Relaxed structures from a DFT study of interstitial Si at the Si core of the basal 90° Shockley partial in SiC (P63mc)

They can include metastable forms and reference structures, such as a clean host or a free molecule. Learned potentials proposed many of the starting structures, and made any amorphous part.

The defect in the dipole's cell (C448Si449), relaxed in r2SCAN:
897
Lattice="19.5527 -20.1928 -1.5565 17.7566 20.1928 1.5522 0 0 12.3107" pbc="T T T"
Si 8.976 -2.39 -0.184
C 8.891 -5.508 -0.063
C 17.593 -17.968 -0.002
Si 19.379 -17.344 -0.001
C 19.458 -15.451 -0.006
Si 15.939 -14.8 -0.006
Si 21.245 -14.826 -0.009
C 15.969 -12.911 -0.008
C 21.283 -12.924 -0.013
Si 14.202 -12.285 -0.01
Si 19.51 -12.293 -0.011
Si 24.852 -12.314 -0.021
C 14.201 -10.411 -0.013
C 19.517 -10.401 -0.013
C 24.864 -10.402 -0.018
Si 12.426 -9.799 -0.014
Si 17.738 -9.773 -0.012
Si 23.076 -9.767 -0.016
Si 28.439 -9.772 -0.02
C 12.408 -7.924 -0.019
C 17.714 -7.88 -0.013
C 23.061 -7.863 -0.016
C 28.457 -7.844 -0.017
Si 8.884 -7.357 -0.035
Si 14.166 -7.29 -0.013
Si 19.481 -7.246 -0.014
Si 24.84 -7.23 -0.018
Si 30.257 -7.225 -0.011
C 14.124 -5.413 -0.011
C 19.421 -5.355 -0.014
C 24.801 -5.334 -0.021
C 30.306 -5.31 -0.007
Si 10.644 -4.892 -0.02
Si 5.417 -4.814 -0.019
Si 15.865 -4.754 -0.011
Si 26.643 -4.821 0.007
Si 21.182 -4.708 -0.018
Si 32.14 -4.707 0.009
C 10.652 -3.061 -0.011
C 5.502 -2.929 -0.017
C 15.76 -2.862 -0.005
C 21.046 -2.809 -0.023
C 32.33 -2.815 0.047
Si 13.978 -2.259 -0.001
Si 3.805 -2.24 0.015
Si 19.231 -2.196 -0.014
Si 24.364 -2.002 -0.021
C 13.772 -0.371 0.023
C 19.021 -0.31 -0.01
C 36.036 -0.307 0.008
C 30.76 -0.236 -0.006
Si 26.541 -2.595 0.138
Si 30.602 -2.121 0.063
C 4.066 -0.347 0.076
Si 5.939 0.242 0.125
Si 11.982 0.225 0.068
Si 27.14 0.523 0.36
Si 9.403 0.201 1.201
C 8.077 -3.031 1.363
Si 25.042 0.542 1.388
C 8.964 2.092 1.413
C 20.242 -17.981 1.542
C 22.122 -15.467 1.532
C 16.809 -15.436 1.533
Si 23.921 -14.853 1.523
Si 18.586 -14.812 1.531
C 13.323 -12.888 1.531
C 18.622 -12.916 1.529
C 23.953 -12.941 1.521
Si 16.854 -12.288 1.529
Si 22.177 -12.3 1.526
C 11.546 -10.417 1.526
C 16.857 -10.404 1.527
C 22.188 -10.4 1.527
C 27.543 -10.414 1.521
Si 9.772 -9.811 1.523
Si 15.08 -9.785 1.527
Si 20.404 -9.767 1.527
Si 25.761 -9.762 1.522
C 9.764 -7.947 1.511
C 15.058 -7.901 1.525
C 20.384 -7.866 1.526
C 25.767 -7.84 1.523
Si 11.528 -7.331 1.525
Si 16.817 -7.263 1.526
Si 22.159 -7.23 1.523
Si 27.571 -7.224 1.543
C 6.263 -5.458 1.517
C 11.507 -5.47 1.528
C 16.762 -5.377 1.528
C 22.105 -5.334 1.52
Si 8.034 -4.88 1.458
Si 13.237 -4.793 1.527
Si 18.513 -4.73 1.526
Si 23.877 -4.674 1.514
Si 29.423 -4.668 1.542
C 2.91 -2.874 1.547
C 13.161 -2.902 1.537
C 18.389 -2.836 1.527
C 23.685 -2.772 1.54
Si 6.381 -2.36 1.528
Si 11.392 -2.315 1.524
Si 16.59 -2.22 1.536
Si 21.867 -2.17 1.537
C 21.641 -0.283 1.524
C 33.417 -0.287 1.537
Si 19.851 0.334 1.537
Si 35.198 0.333 1.546
Si 29.991 0.413 1.548
C 14.368 2.174 1.547
C 19.696 2.226 1.538
C 24.89 2.396 1.54
Si 5.185 2.795 1.546
Si 10.746 2.753 1.514
Si 16.137 2.82 1.542
Si 21.436 2.882 1.538
C 5.249 4.696 1.536
C 10.684 4.655 1.529
C 16.057 4.71 1.539
C 21.377 4.762 1.544
C 31.923 4.776 1.55
Si 7.056 5.305 1.508
Si 12.465 5.311 1.537
Si 17.827 5.356 1.539
Si 28.42 5.448 1.548
C 7.077 7.226 1.525
C 12.443 7.22 1.54
C 17.794 7.25 1.541
C 23.11 7.292 1.547
C 28.421 7.314 1.544
Si 10.655 7.846 1.537
Si 16.01 7.866 1.542
Si 21.335 7.892 1.543
Si 26.647 7.913 1.547
C 10.663 9.763 1.542
C 16.01 9.76 1.545
C 21.328 9.768 1.542
C 26.643 9.774 1.538
Si 14.235 10.394 1.546
Si 19.559 10.396 1.544
Si 24.867 10.382 1.54
C 24.868 12.249 1.536
C 19.578 12.285 1.547
Si 21.353 12.897 1.544
C 21.4 14.778 1.546
C 27.596 -5.325 1.56
C 29.588 -2.768 1.578
Si 33.218 -2.181 1.573
C 11.149 -0.426 1.59
C 1.362 -0.319 1.56
C 16.37 -0.334 1.553
Si 3.165 0.301 1.573
Si 14.553 0.281 1.579
C 3.36 2.193 1.555
C 30.096 2.296 1.568
Si 31.868 2.893 1.553
Si 26.648 2.993 1.598
C 26.653 4.848 1.572
Si 23.13 5.417 1.551
C 14.264 12.299 1.552
Si 16.053 12.923 1.552
C 16.119 14.816 1.558
Si 17.914 15.446 1.556
C 18.041 17.341 1.564
Si 16.301 17.99 1.568
Si 27.884 -1.976 1.774
C 6.751 -0.524 1.76
C 28.218 -0.149 1.758
C 8.28 -0.53 2.474
Si 8.811 -2.361 2.906
Si 8.884 -7.344 3.045
C 8.88 -5.484 3.02
Si 10.618 -4.837 3.048
Si 24.67 -2.109 3.017
C 24.379 -0.231 2.98
Si 22.521 0.366 3.035
Si 7.941 2.716 2.972
C 7.953 4.639 3.026
C 17.584 -17.968 3.077
Si 19.374 -17.344 3.077
C 19.454 -15.451 3.072
Si 15.949 -14.788 3.073
Si 21.242 -14.825 3.069
C 15.975 -12.903 3.07
C 21.281 -12.923 3.066
Si 14.205 -12.285 3.071
Si 19.509 -12.292 3.068
Si 24.854 -12.314 3.057
C 14.203 -10.412 3.068
C 19.517 -10.4 3.067
C 24.867 -10.402 3.061
Si 12.429 -9.803 3.065
Si 17.737 -9.773 3.067
Si 23.084 -9.757 3.062
Si 28.44 -9.775 3.067
C 12.414 -7.934 3.059
C 17.713 -7.88 3.066
C 28.459 -7.855 3.081
C 23.077 -7.843 3.061
Si 14.168 -7.292 3.062
Si 19.481 -7.247 3.065
Si 24.862 -7.195 3.057
Si 30.251 -7.219 3.081
C 14.126 -5.414 3.062
C 19.422 -5.357 3.064
C 24.838 -5.275 3.05
C 30.29 -5.303 3.094
Si 5.419 -4.82 3.067
Si 15.864 -4.752 3.066
Si 21.184 -4.71 3.061
Si 32.122 -4.708 3.089
Si 26.645 -4.623 3.063
C 5.509 -2.943 3.075
C 10.575 -2.942 3.054
C 15.755 -2.859 3.072
C 21.035 -2.817 3.07
C 32.255 -2.813 3.11
C 26.606 -2.688 3.092
Si 13.967 -2.253 3.081
Si 3.802 -2.249 3.085
Si 19.227 -2.2 3.071
Si 30.503 -2.116 3.115
C 3.983 -0.351 3.115
C 13.684 -0.37 3.136
C 19.013 -0.316 3.068
C 36.035 -0.305 3.097
C 30.853 -0.247 3.052
Si 5.773 0.239 3.149
Si 0.527 0.32 3.107
Si 17.22 0.31 3.082
Si 32.597 0.359 3.077
C 6.071 2.13 3.069
C 11.653 2.116 3.084
C 17.05 2.203 3.078
C 22.333 2.254 3.07
C 32.72 2.253 3.09
Si 2.494 2.829 3.098
Si 13.442 2.779 3.087
Si 18.802 2.846 3.075
Si 24.052 2.937 3.091
Si 34.494 2.867 3.087
Si 29.281 3.002 3.099
C 13.37 4.677 3.078
C 18.726 4.732 3.078
C 24.016 4.808 3.096
C 29.297 4.851 3.087
Si 9.756 5.275 3.064
Si 15.149 5.332 3.079
Si 20.485 5.381 3.08
Si 25.772 5.449 3.104
Si 31.069 5.431 3.087
C 9.758 7.202 3.074
C 15.12 7.234 3.081
C 20.455 7.267 3.081
C 25.763 7.314 3.09
Si 7.978 7.858 3.068
Si 13.333 7.853 3.081
Si 18.678 7.879 3.081
Si 23.988 7.908 3.085
Si 29.307 7.911 3.083
C 13.337 9.758 3.085
C 18.673 9.764 3.082
C 23.983 9.772 3.08
Si 11.56 10.407 3.084
Si 16.902 10.395 3.084
Si 22.212 10.391 3.081
C 11.585 12.328 3.091
C 16.928 12.292 3.089
C 22.221 12.27 3.082
Si 13.385 12.937 3.094
Si 18.709 12.915 3.088
Si 23.994 12.867 3.074
C 13.447 14.832 3.105
C 18.77 14.804 3.093
Si 20.554 15.426 3.089
Si 15.258 15.459 3.102
C 15.406 17.354 3.119
Si 18.938 17.977 3.105
Si 11.81 0.215 3.185
C 27.522 2.397 3.152
Si 27.893 0.602 3.461
Si 8.341 0.211 4.294
C 8.063 -3.011 4.497
Si 29.986 0.539 4.499
C 8.794 2.079 4.503
C 20.238 -17.98 4.615
C 22.12 -15.466 4.607
C 16.804 -15.441 4.613
Si 23.919 -14.851 4.598
Si 18.583 -14.815 4.612
C 13.319 -12.898 4.61
C 18.621 -12.918 4.608
C 23.952 -12.939 4.597
Si 16.853 -12.289 4.61
Si 22.177 -12.297 4.602
C 11.547 -10.417 4.604
C 16.856 -10.405 4.607
C 22.19 -10.395 4.602
C 27.539 -10.416 4.599
Si 9.772 -9.813 4.599
Si 15.08 -9.783 4.606
Si 20.406 -9.764 4.604
Si 25.761 -9.755 4.599
C 9.765 -7.95 4.584
C 15.057 -7.899 4.603
C 20.39 -7.862 4.603
C 25.764 -7.827 4.6
Si 11.526 -7.329 4.589
Si 16.816 -7.263 4.604
Si 22.167 -7.222 4.6
Si 27.554 -7.186 4.609
C 6.264 -5.465 4.599
C 11.505 -5.465 4.581
C 16.761 -5.378 4.605
C 22.121 -5.322 4.597
C 27.55 -5.252 4.618
Si 8.025 -4.872 4.557
Si 13.243 -4.804 4.601
Si 18.511 -4.731 4.603
Si 23.901 -4.663 4.59
Si 29.359 -4.613 4.613
C 2.917 -2.868 4.627
C 13.174 -2.924 4.609
C 18.381 -2.839 4.605
C 23.797 -2.76 4.573
C 29.368 -2.637 4.621
Si 11.41 -2.369 4.624
Si 6.386 -2.301 4.611
Si 16.588 -2.221 4.611
Si 21.925 -2.169 4.586
Si 33.175 -2.18 4.635
C 16.381 -0.335 4.618
C 21.666 -0.29 4.565
C 33.39 -0.288 4.633
Si 14.577 0.283 4.636
Si 19.864 0.329 4.592
Si 35.184 0.334 4.634
Si 25.098 0.395 4.576
C 3.374 2.188 4.64
C 14.383 2.177 4.62
C 19.7 2.222 4.609
C 24.943 2.293 4.62
C 30.143 2.391 4.634
Si 10.677 2.681 4.597
Si 5.205 2.781 4.63
Si 16.144 2.823 4.617
Si 21.442 2.87 4.608
Si 31.896 2.932 4.63
C 10.651 4.615 4.609
C 5.256 4.686 4.617
C 16.061 4.712 4.617
C 21.379 4.755 4.615
C 26.65 4.844 4.648
C 31.94 4.804 4.626
Si 7.063 5.292 4.588
Si 12.447 5.291 4.614
Si 17.828 5.357 4.616
Si 23.127 5.423 4.621
Si 28.42 5.445 4.635
C 7.08 7.219 4.603
C 12.435 7.209 4.617
C 17.794 7.251 4.619
C 23.107 7.295 4.621
C 28.421 7.312 4.626
Si 10.653 7.846 4.614
Si 16.011 7.866 4.619
Si 21.334 7.894 4.62
Si 26.647 7.914 4.625
C 10.663 9.761 4.62
C 16.011 9.76 4.622
C 21.327 9.769 4.62
C 26.642 9.773 4.615
Si 14.236 10.395 4.624
Si 19.559 10.395 4.622
Si 24.869 10.385 4.617
C 14.266 12.3 4.63
C 19.578 12.284 4.625
C 24.869 12.254 4.612
Si 16.055 12.922 4.63
Si 21.353 12.897 4.622
C 16.121 14.815 4.638
C 21.4 14.777 4.625
Si 17.916 15.447 4.636
C 18.044 17.344 4.648
Si 27.378 -2.057 4.676
C 6.599 -0.405 4.69
C 1.381 -0.319 4.653
Si 3.194 0.297 4.674
Si 26.655 2.987 4.671
Si 16.303 17.991 4.653
C 11.018 -0.539 4.834
C 26.876 -0.222 4.774
C 9.48 -0.559 5.514
Si 8.976 -2.39 5.971
Si 21.243 -14.826 6.147
C 15.966 -12.915 6.147
C 21.282 -12.923 6.143
Si 14.201 -12.286 6.148
Si 19.509 -12.293 6.145
Si 24.852 -12.311 6.134
C 14.201 -10.411 6.144
C 19.518 -10.4 6.143
C 24.865 -10.398 6.138
Si 12.426 -9.799 6.143
Si 17.738 -9.773 6.145
Si 23.083 -9.756 6.14
Si 28.436 -9.767 6.138
C 12.408 -7.924 6.136
C 17.715 -7.879 6.143
C 23.075 -7.843 6.14
C 28.45 -7.836 6.144
Si 8.884 -7.357 6.121
Si 14.166 -7.291 6.142
Si 19.483 -7.245 6.141
Si 24.858 -7.195 6.139
Si 30.247 -7.216 6.139
C 8.891 -5.508 6.093
C 14.123 -5.413 6.144
C 19.425 -5.355 6.139
C 24.828 -5.28 6.14
C 30.279 -5.297 6.14
Si 10.644 -4.892 6.135
Si 5.419 -4.815 6.136
Si 15.864 -4.755 6.144
Si 21.187 -4.707 6.133
C 10.652 -3.061 6.145
C 5.505 -2.929 6.139
C 15.756 -2.863 6.15
C 21.052 -2.812 6.12
Si 19.236 -2.199 6.134
Si 24.621 -2.108 6.142
Si 30.401 -2.113 6.144
C 19.025 -0.314 6.139
C 24.21 -0.253 6.082
C 30.659 -0.224 6.105
Si 22.463 0.356 6.112
Si 32.513 0.364 6.146
C 11.68 2.117 6.14
C 22.325 2.252 6.141
Si 7.952 2.72 6.091
Si 24.046 2.943 6.142
C 7.956 4.642 6.125
Si 9.756 5.278 6.143
Si 7.977 7.858 6.146
C 17.583 -17.97 6.153
Si 19.374 -17.346 6.155
C 19.455 -15.453 6.15
Si 15.934 -14.806 6.151
Si 32.105 -4.7 6.153
Si 26.625 -4.618 6.17
C 32.195 -2.793 6.158
C 26.564 -2.687 6.218
Si 13.975 -2.259 6.154
Si 3.808 -2.24 6.171
C 13.77 -0.371 6.178
C 4.069 -0.347 6.233
C 36.033 -0.307 6.166
Si 11.981 0.225 6.223
Si 0.517 0.321 6.178
Si 17.216 0.309 6.157
C 6.102 2.139 6.186
C 17.049 2.202 6.156
C 32.702 2.249 6.169
C 27.497 2.365 6.219
Si 2.49 2.832 6.172
Si 13.453 2.791 6.15
Si 18.804 2.843 6.15
Si 29.261 2.94 6.186
Si 34.485 2.862 6.169
C 13.374 4.684 6.154
C 18.727 4.73 6.154
C 24.013 4.812 6.151
C 29.287 4.813 6.175
Si 15.151 5.335 6.154
Si 20.487 5.377 6.154
Si 31.059 5.415 6.167
Si 25.769 5.454 6.176
C 9.757 7.205 6.151
C 15.121 7.236 6.157
C 20.456 7.265 6.157
C 25.761 7.317 6.165
Si 13.333 7.852 6.155
Si 18.679 7.878 6.158
Si 23.987 7.909 6.159
Si 29.307 7.912 6.163
C 13.338 9.756 6.159
C 18.674 9.763 6.16
C 23.982 9.773 6.156
Si 11.561 10.404 6.16
Si 16.903 10.394 6.162
Si 22.211 10.392 6.158
C 11.589 12.321 6.167
C 16.931 12.29 6.166
C 22.221 12.27 6.159
Si 13.385 12.937 6.17
Si 18.711 12.915 6.165
Si 23.995 12.864 6.154
C 13.444 14.836 6.18
C 18.773 14.804 6.17
Si 20.556 15.428 6.168
Si 15.252 15.459 6.177
C 15.377 17.357 6.188
Si 18.945 17.978 6.185
Si 5.94 0.241 6.281
Si 27.142 0.551 6.499
Si 9.402 0.201 7.357
C 8.078 -3.031 7.519
Si 25.043 0.551 7.544
Si 8.034 -4.88 7.614
C 23.713 -2.777 7.643
C 8.963 2.092 7.568
C 20.24 -17.983 7.695
C 22.121 -15.468 7.687
C 16.802 -15.443 7.689
Si 23.92 -14.853 7.678
Si 18.581 -14.815 7.688
C 13.322 -12.897 7.688
C 18.62 -12.919 7.684
C 23.953 -12.94 7.675
Si 16.851 -12.293 7.685
Si 22.177 -12.298 7.68
C 11.547 -10.419 7.683
C 16.855 -10.408 7.682
C 22.189 -10.396 7.679
C 27.539 -10.415 7.674
Si 9.772 -9.813 7.679
Si 15.08 -9.786 7.683
Si 20.405 -9.766 7.681
Si 25.761 -9.755 7.677
C 9.764 -7.948 7.667
C 15.058 -7.902 7.68
C 20.386 -7.865 7.681
C 25.764 -7.829 7.679
Si 11.527 -7.332 7.681
Si 16.817 -7.264 7.681
Si 22.161 -7.227 7.679
Si 27.555 -7.191 7.684
C 6.263 -5.459 7.673
C 11.506 -5.471 7.683
C 16.762 -5.378 7.682
C 22.106 -5.331 7.676
C 27.561 -5.263 7.695
Si 13.237 -4.793 7.682
Si 18.512 -4.73 7.678
Si 23.876 -4.671 7.671
Si 29.4 -4.671 7.694
C 2.911 -2.874 7.701
C 13.16 -2.902 7.693
C 18.386 -2.837 7.674
C 29.47 -2.771 7.725
Si 6.382 -2.361 7.684
Si 11.392 -2.315 7.679
Si 16.588 -2.22 7.687
Si 21.888 -2.171 7.658
Si 33.183 -2.182 7.681
Si 27.65 -2.086 7.715
C 11.149 -0.426 7.745
C 1.363 -0.319 7.715
C 16.369 -0.334 7.705
C 21.648 -0.288 7.661
C 33.377 -0.289 7.679
Si 3.165 0.301 7.729
Si 14.553 0.281 7.733
Si 19.857 0.331 7.679
Si 35.177 0.332 7.695
Si 29.922 0.38 7.704
C 3.359 2.192 7.711
C 14.368 2.174 7.701
C 19.7 2.224 7.686
C 30.076 2.272 7.726
C 24.886 2.404 7.697
Si 5.185 2.795 7.702
Si 10.746 2.753 7.669
Si 16.137 2.82 7.695
Si 21.442 2.874 7.681
Si 31.853 2.879 7.713
Si 26.64 3.016 7.741
C 5.249 4.695 7.691
C 10.683 4.656 7.685
C 16.057 4.71 7.694
C 21.38 4.757 7.691
C 31.916 4.767 7.706
C 26.649 4.863 7.721
Si 7.055 5.304 7.663
Si 12.464 5.311 7.693
Si 17.827 5.355 7.693
Si 23.13 5.418 7.695
Si 28.421 5.448 7.712
C 7.076 7.226 7.681
C 12.442 7.221 7.695
C 17.794 7.249 7.696
C 23.11 7.293 7.697
C 28.422 7.314 7.702
Si 10.653 7.847 7.691
Si 16.011 7.865 7.697
Si 21.335 7.892 7.696
Si 26.647 7.913 7.704
C 10.66 9.763 7.695
C 16.011 9.758 7.7
C 21.328 9.768 7.697
C 26.643 9.774 7.694
Si 14.236 10.392 7.699
Si 19.56 10.395 7.699
Si 24.867 10.382 7.695
C 24.868 12.249 7.691
C 14.268 12.296 7.704
C 19.579 12.284 7.703
Si 16.055 12.921 7.705
Si 21.354 12.897 7.7
C 16.122 14.814 7.71
C 21.401 14.778 7.702
Si 17.915 15.445 7.71
C 18.04 17.341 7.717
Si 16.298 17.99 7.717
C 28.131 -0.234 7.848
C 6.751 -0.525 7.916
C 8.28 -0.53 8.63
C 26.437 -2.675 9.076
Si 8.812 -2.361 9.062
Si 24.572 -2.1 9.142
C 24.325 -0.212 9.129
Si 7.941 2.716 9.127
C 17.583 -17.97 9.23
Si 19.372 -17.345 9.231
C 19.454 -15.452 9.226
Si 15.937 -14.804 9.229
Si 21.241 -14.826 9.223
C 15.97 -12.914 9.226
C 21.28 -12.924 9.219
Si 14.203 -12.29 9.227
Si 19.508 -12.294 9.222
Si 24.854 -12.315 9.211
C 14.203 -10.415 9.223
C 19.516 -10.401 9.22
C 24.866 -10.402 9.215
Si 12.429 -9.804 9.22
Si 17.736 -9.775 9.221
Si 23.082 -9.759 9.218
Si 28.439 -9.775 9.211
C 12.415 -7.934 9.214
C 17.712 -7.881 9.22
C 28.459 -7.853 9.211
C 23.073 -7.846 9.218
Si 8.884 -7.345 9.201
Si 14.168 -7.292 9.217
Si 19.479 -7.247 9.219
Si 24.855 -7.198 9.218
Si 30.259 -7.234 9.22
C 8.88 -5.484 9.176
C 14.127 -5.414 9.217
C 19.419 -5.357 9.218
C 24.82 -5.281 9.216
C 30.307 -5.33 9.222
Si 5.418 -4.82 9.222
Si 10.618 -4.837 9.204
Si 15.864 -4.752 9.221
Si 21.179 -4.709 9.213
Si 32.135 -4.726 9.229
Si 26.609 -4.611 9.213
C 5.508 -2.943 9.23
C 10.575 -2.942 9.21
C 15.757 -2.858 9.226
C 21.03 -2.815 9.196
C 32.298 -2.835 9.226
Si 13.968 -2.252 9.236
Si 3.801 -2.25 9.24
Si 19.224 -2.199 9.212
Si 30.577 -2.141 9.173
C 19.011 -0.314 9.212
C 30.821 -0.284 9.189
C 36.025 -0.307 9.241
Si 17.219 0.311 9.231
Si 32.564 0.35 9.234
Si 22.49 0.375 9.179
C 6.071 2.129 9.224
C 11.654 2.116 9.239
C 17.05 2.204 9.23
C 32.705 2.239 9.246
C 22.318 2.263 9.223
Si 13.442 2.779 9.242
Si 18.802 2.847 9.225
Si 34.481 2.86 9.245
Si 24.029 2.966 9.235
C 7.953 4.639 9.181
C 13.37 4.677 9.233
C 18.727 4.733 9.23
C 24.008 4.827 9.243
C 29.297 4.83 9.249
Si 9.756 5.275 9.219
Si 15.149 5.332 9.234
Si 20.486 5.382 9.229
Si 31.063 5.418 9.247
C 9.757 7.203 9.229
C 15.12 7.234 9.236
C 20.456 7.268 9.234
C 25.762 7.316 9.246
Si 7.976 7.857 9.222
Si 13.333 7.853 9.236
Si 18.678 7.879 9.235
Si 23.988 7.908 9.238
Si 29.307 7.909 9.241
C 13.338 9.757 9.238
C 18.673 9.764 9.237
C 23.982 9.772 9.234
Si 11.561 10.405 9.233
Si 16.902 10.394 9.239
Si 22.211 10.391 9.236
C 11.587 12.323 9.233
C 16.929 12.291 9.243
C 22.221 12.27 9.237
Si 13.385 12.935 9.238
Si 18.709 12.915 9.243
Si 23.994 12.866 9.23
C 13.444 14.833 9.239
C 18.771 14.803 9.247
Si 20.554 15.425 9.244
Si 15.253 15.458 9.245
C 15.38 17.356 9.246
C 3.983 -0.351 9.27
C 13.685 -0.37 9.291
Si 5.773 0.239 9.304
Si 11.811 0.215 9.34
Si 0.522 0.319 9.257
C 27.499 2.423 9.275
Si 2.493 2.828 9.252
Si 29.274 2.967 9.272
Si 25.769 5.452 9.259
Si 18.938 17.977 9.257
Si 27.804 0.625 9.524
Si 8.341 0.211 10.449
Si 27.097 -1.774 10.508
C 9.765 -7.95 10.74
Si 11.527 -7.329 10.744
Si 27.566 -7.208 10.742
C 11.505 -5.465 10.736
C 27.577 -5.274 10.733
Si 8.025 -4.872 10.712
C 8.063 -3.011 10.652
C 23.707 -2.755 10.704
Si 21.87 -2.164 10.726
C 21.634 -0.279 10.717
Si 19.845 0.335 10.743
Si 29.855 0.302 10.699
Si 24.981 0.5 10.72
C 8.794 2.079 10.658
Si 7.063 5.291 10.743
C 20.239 -17.98 10.769
C 22.121 -15.466 10.761
C 16.806 -15.441 10.768
Si 23.92 -14.851 10.752
Si 18.583 -14.814 10.766
C 13.318 -12.904 10.765
C 18.621 -12.918 10.762
C 23.953 -12.94 10.751
Si 16.852 -12.291 10.763
Si 22.176 -12.3 10.756
C 11.547 -10.419 10.759
C 16.856 -10.406 10.761
C 22.187 -10.4 10.755
C 27.542 -10.417 10.75
Si 9.772 -9.813 10.754
Si 15.08 -9.784 10.76
Si 20.404 -9.767 10.758
Si 25.762 -9.761 10.752
C 15.057 -7.899 10.758
C 20.384 -7.865 10.757
C 25.767 -7.836 10.753
Si 16.816 -7.263 10.759
Si 22.159 -7.229 10.756
C 6.263 -5.465 10.754
C 16.761 -5.377 10.76
C 22.106 -5.329 10.754
Si 13.244 -4.804 10.756
Si 18.511 -4.73 10.758
Si 23.879 -4.668 10.751
Si 29.42 -4.668 10.753
C 2.912 -2.868 10.781
C 13.176 -2.924 10.765
C 18.388 -2.836 10.757
C 29.757 -2.761 10.816
Si 11.412 -2.369 10.779
Si 6.385 -2.301 10.766
Si 16.591 -2.22 10.765
Si 33.203 -2.185 10.788
C 28.833 -1.683 10.819
C 6.599 -0.405 10.845
C 1.377 -0.319 10.804
C 16.384 -0.333 10.772
C 33.392 -0.292 10.779
Si 3.192 0.296 10.828
Si 14.579 0.284 10.791
Si 35.183 0.332 10.783
C 3.374 2.187 10.794
C 14.384 2.177 10.775
C 19.69 2.227 10.763
C 30.103 2.279 10.796
C 24.892 2.361 10.771
Si 10.677 2.681 10.753
Si 5.205 2.78 10.785
Si 16.145 2.823 10.771
Si 21.427 2.885 10.76
Si 31.856 2.88 10.79
Si 26.639 2.979 10.823
C 10.651 4.615 10.764
C 5.256 4.685 10.771
C 16.062 4.712 10.771
C 21.374 4.765 10.768
C 26.647 4.839 10.803
C 31.925 4.772 10.783
Si 12.448 5.291 10.77
Si 17.83 5.357 10.771
Si 23.124 5.43 10.777
Si 28.419 5.436 10.791
C 7.079 7.219 10.758
C 12.435 7.209 10.772
C 17.796 7.251 10.774
C 23.106 7.3 10.777
C 28.421 7.307 10.781
Si 10.653 7.846 10.768
Si 16.012 7.866 10.774
Si 21.333 7.895 10.775
Si 26.648 7.911 10.782
C 10.664 9.762 10.772
C 16.011 9.76 10.777
C 21.326 9.769 10.775
C 26.642 9.771 10.772
Si 14.235 10.395 10.777
Si 19.558 10.396 10.777
Si 24.868 10.383 10.772
C 14.264 12.301 10.78
C 19.577 12.284 10.781
C 24.869 12.253 10.768
Si 16.054 12.923 10.782
Si 21.352 12.896 10.778
C 16.119 14.817 10.785
C 21.399 14.776 10.78
Si 17.914 15.447 10.786
C 18.037 17.344 10.793
Si 16.293 17.99 10.792
C 26.71 -0.03 10.871
C 11.019 -0.539 10.989
C 9.48 -0.559 11.669
C 24.123 -0.165 12.237
Si 7.952 2.72 12.246
Si 0.518 0.321 12.331
Si 17.214 0.311 12.315
Si 22.396 0.402 12.275
Si 32.552 0.366 12.315
C 6.101 2.139 12.34
C 11.68 2.117 12.295
C 17.047 2.203 12.313
C 32.714 2.249 12.326
C 22.296 2.283 12.301
Si 2.49 2.832 12.326
Si 13.454 2.791 12.306
Si 18.801 2.845 12.308
Si 29.257 2.914 12.329
Si 34.489 2.863 12.323
Si 24.025 2.964 12.309
C 7.957 4.642 12.28
C 13.375 4.684 12.309
C 18.727 4.732 12.311
C 24.006 4.825 12.316
C 29.284 4.798 12.326
Si 9.757 5.278 12.298
Si 15.152 5.335 12.309
Si 20.486 5.38 12.312
Si 25.77 5.447 12.336
Si 31.055 5.406 12.319
C 9.759 7.205 12.306
C 15.122 7.236 12.312
C 20.456 7.267 12.314
C 25.762 7.312 12.323
Si 7.978 7.857 12.3
Si 13.334 7.852 12.31
Si 18.678 7.879 12.314
Si 23.988 7.907 12.318
Si 29.307 7.91 12.316
C 13.339 9.756 12.314
C 18.673 9.764 12.316
C 23.982 9.772 12.312
Si 11.562 10.402 12.314
Si 16.901 10.395 12.317
Si 22.211 10.391 12.314
C 11.59 12.318 12.318
C 16.927 12.293 12.321
C 22.221 12.269 12.315
Si 13.386 12.934 12.323
Si 18.708 12.916 12.32
Si 23.995 12.863 12.309
C 13.451 14.832 12.33
C 18.769 14.805 12.324
Si 20.554 15.428 12.322
Si 15.258 15.458 12.328
C 15.394 17.354 12.334
Si 18.938 17.978 12.337
C 27.486 2.349 12.381
